Relaxed structures: P-3m1 HfS2(0001) on P42/mnm MgF2(100)

5 cells of HfS2(0001) on 4 of MgF2(100), with [1-100] along [001]; the film is strained by +1.1% and −3.7% in the plane and +1.1% along its normal. The learned potential PET-MAD placed the film on the substrate, for up to three pairs of terminations. DFT then relaxed up to 6 Å on each side of the interface, with the rest of the substrate held and the rest of the film rigid, and the same atoms of each slab alone.

The interface (64 F, 20 Hf, 32 Mg and 40 S atoms), relaxed in r2SCAN+rVV10:
156
Lattice="-6.0533 0 0 -3.0267 -9.1727 0 0 0 56" pbc="T T F"
F -6.054 -7.535 7.314
F -3.028 -7.535 7.314
F -6.054 -2.948 7.314
F -3.028 -2.948 7.314
Mg -7.567 -6.936 8.296
Mg -4.541 -6.936 8.296
Mg -4.541 -2.35 8.296
Mg -1.514 -2.35 8.296
F -6.054 -5.865 9.143
F -3.027 -5.865 9.143
F -6.054 -1.279 9.143
F -3.027 -1.279 9.143
F -7.567 -8.22 9.756
F -4.541 -8.22 9.756
F -4.541 -3.634 9.756
F -1.514 -3.634 9.756
Mg -6.054 -9.17 10.634
Mg -3.027 -9.17 10.634
Mg -6.054 -4.583 10.634
Mg -3.027 -4.583 10.634
F -7.567 -5.513 11.522
F -4.54 -5.513 11.522
F -4.54 -0.927 11.522
F -1.514 -0.927 11.522
F -6.053 -7.798 12.043
F -3.027 -7.798 12.043
F -6.053 -3.212 12.043
F -3.027 -3.212 12.043
Mg -7.567 -6.88 12.944
Mg -4.54 -6.88 12.944
Mg -4.54 -2.293 12.944
Mg -1.513 -2.293 12.944
F -6.053 -5.975 13.849
F -3.027 -5.975 13.849
F -6.053 -1.388 13.849
F -3.027 -1.388 13.849
F -7.567 -8.268 14.332
F -4.54 -8.268 14.332
F -4.54 -3.682 14.332
F -1.513 -3.682 14.332
Mg -6.053 -4.586 15.237
Mg -3.027 -4.586 15.237
Mg -3.027 0 15.237
Mg 0 0 15.237
F -7.567 -5.491 16.142
F -4.54 -5.491 16.142
F -4.54 -0.905 16.142
F -1.513 -0.905 16.142
F -6.053 -7.784 16.625
F -3.027 -7.784 16.625
F -6.053 -3.198 16.625
F -3.027 -3.198 16.625
Mg -7.567 -6.88 17.53
Mg -4.54 -6.88 17.53
Mg -4.54 -2.293 17.53
Mg -1.513 -2.293 17.53
F -6.053 -5.975 18.435
F -3.027 -5.975 18.435
F -6.053 -1.388 18.435
F -3.027 -1.388 18.435
F -7.567 -8.268 18.918
F -4.54 -8.268 18.918
F -4.54 -3.682 18.918
F -1.513 -3.682 18.918
Mg -6.053 -4.586 19.823
Mg -3.027 -4.586 19.823
Mg -3.027 0 19.823
Mg 0 0 19.823
F -7.567 -5.515 20.709
F -4.541 -5.515 20.709
F -4.541 -0.929 20.709
F -1.513 -0.929 20.709
F -6.055 -7.816 21.26
F -3.028 -7.815 21.258
F -6.054 -3.229 21.259
F -3.028 -3.23 21.26
Mg -7.568 -6.87 22.14
Mg -4.542 -6.87 22.14
Mg -4.541 -2.284 22.14
Mg -1.515 -2.284 22.14
F -6.055 -5.9 22.982
F -3.029 -5.902 22.977
F -6.056 -1.317 22.982
F -3.028 -1.313 22.977
F -7.572 -8.133 23.647
F -4.54 -8.134 23.646
F -4.541 -3.547 23.646
F -1.517 -3.546 23.647
Mg -6.056 -4.635 24.463
Mg -3.03 -4.644 24.452
Mg -6.057 -0.059 24.461
Mg -3.03 -0.048 24.452
F -7.569 -5.327 25.372
F -4.544 -5.327 25.372
F -4.537 -0.742 25.37
F -1.524 -0.738 25.374
S -6.058 -7.36 27.958
S -3.049 -5.524 28.007
S -6.06 -3.682 27.959
S -3.042 -1.863 27.978
S -0.018 -0.002 27.99
Hf -7.05 -5.523 29.421
Hf -4.02 -3.686 29.449
Hf -0.997 -1.85 29.427
Hf -4.02 -0.021 29.427
Hf -4.023 -7.352 29.457
S -8.024 -7.356 30.893
S -5.023 -5.517 30.902
S -1.972 -3.686 30.89
S -5.014 -1.849 30.893
S -1.987 -0.022 30.897
S -5.979 -7.352 33.887
S -2.953 -5.518 33.887
S -5.979 -3.683 33.887
S -2.953 -1.849 33.887
S -5.979 -0.014 33.887
Hf -3.936 -7.351 35.346
Hf -6.963 -5.517 35.346
Hf -3.936 -3.682 35.346
Hf -0.91 -1.848 35.346
Hf -3.936 -0.013 35.346
S -7.951 -7.351 36.804
S -4.925 -5.517 36.804
S -1.898 -3.682 36.804
S -4.924 -1.848 36.804
S -1.898 -0.013 36.804
S -5.979 -7.352 39.839
S -2.953 -5.518 39.839
S -5.979 -3.683 39.839
S -2.953 -1.849 39.839
S -5.979 -0.014 39.839
Hf -3.936 -7.351 41.298
Hf -6.963 -5.517 41.298
Hf -3.936 -3.682 41.298
Hf -0.91 -1.848 41.298
Hf -3.936 -0.013 41.298
S -7.951 -7.351 42.757
S -4.925 -5.517 42.757
S -1.898 -3.682 42.757
S -4.924 -1.848 42.757
S -1.898 -0.013 42.757
S -5.897 -7.347 45.768
S -2.87 -5.512 45.768
S -5.897 -3.678 45.768
S -2.87 -1.843 45.768
S -5.897 -0.009 45.768
Hf -3.854 -7.352 47.224
Hf -6.881 -5.517 47.224
Hf -3.854 -3.683 47.224
Hf -0.828 -1.848 47.224
Hf -3.854 -0.014 47.224
S -7.864 -7.346 48.683
S -4.837 -5.512 48.683
S -1.81 -3.677 48.683
S -4.837 -1.843 48.683
S -1.81 -0.008 48.683

The strained slab of P-3m1 HfS2(0001) alone (20 Hf and 40 S atoms), relaxed in r2SCAN+rVV10:
60
Lattice="-6.0533 0 0 -3.0267 -9.1727 0 0 0 34.56" pbc="T T F"
S -6.11 -7.353 6.924
S -3.083 -5.519 6.924
S -6.11 -3.686 6.924
S -3.084 -1.852 6.924
S -0.057 -0.016 6.924
Hf -4.063 -7.357 8.383
Hf -7.09 -5.523 8.385
Hf -4.063 -3.688 8.385
Hf -1.036 -1.854 8.383
Hf -4.062 -0.019 8.382
S -8.078 -7.353 9.84
S -5.05 -5.519 9.84
S -2.023 -3.684 9.84
S -5.051 -1.849 9.839
S -2.024 -0.016 9.838
S -5.996 -7.349 12.84
S -2.969 -5.514 12.84
S -5.996 -3.68 12.84
S -2.969 -1.845 12.84
S -5.996 -0.011 12.84
Hf -3.953 -7.348 14.299
Hf -6.98 -5.513 14.299
Hf -3.953 -3.679 14.299
Hf -0.926 -1.844 14.299
Hf -3.953 -0.009 14.299
S -7.968 -7.348 15.758
S -4.941 -5.513 15.758
S -1.915 -3.679 15.758
S -4.941 -1.844 15.758
S -1.914 -0.01 15.758
S -5.996 -7.349 18.792
S -2.969 -5.514 18.792
S -5.996 -3.68 18.792
S -2.969 -1.845 18.792
S -5.996 -0.011 18.792
Hf -3.953 -7.348 20.251
Hf -6.98 -5.513 20.251
Hf -3.953 -3.679 20.251
Hf -0.926 -1.844 20.251
Hf -3.953 -0.009 20.251
S -7.968 -7.348 21.71
S -4.941 -5.513 21.71
S -1.915 -3.679 21.71
S -4.941 -1.844 21.71
S -1.914 -0.01 21.71
S -5.914 -7.343 24.721
S -2.887 -5.509 24.721
S -5.914 -3.674 24.721
S -2.887 -1.84 24.721
S -5.914 -0.005 24.721
Hf -3.871 -7.348 26.178
Hf -6.898 -5.514 26.178
Hf -3.871 -3.679 26.178
Hf -0.844 -1.845 26.178
Hf -3.871 -0.01 26.178
S -7.88 -7.343 27.636
S -4.853 -5.508 27.636
S -1.827 -3.673 27.636
S -4.854 -1.839 27.636
S -1.827 -0.004 27.636
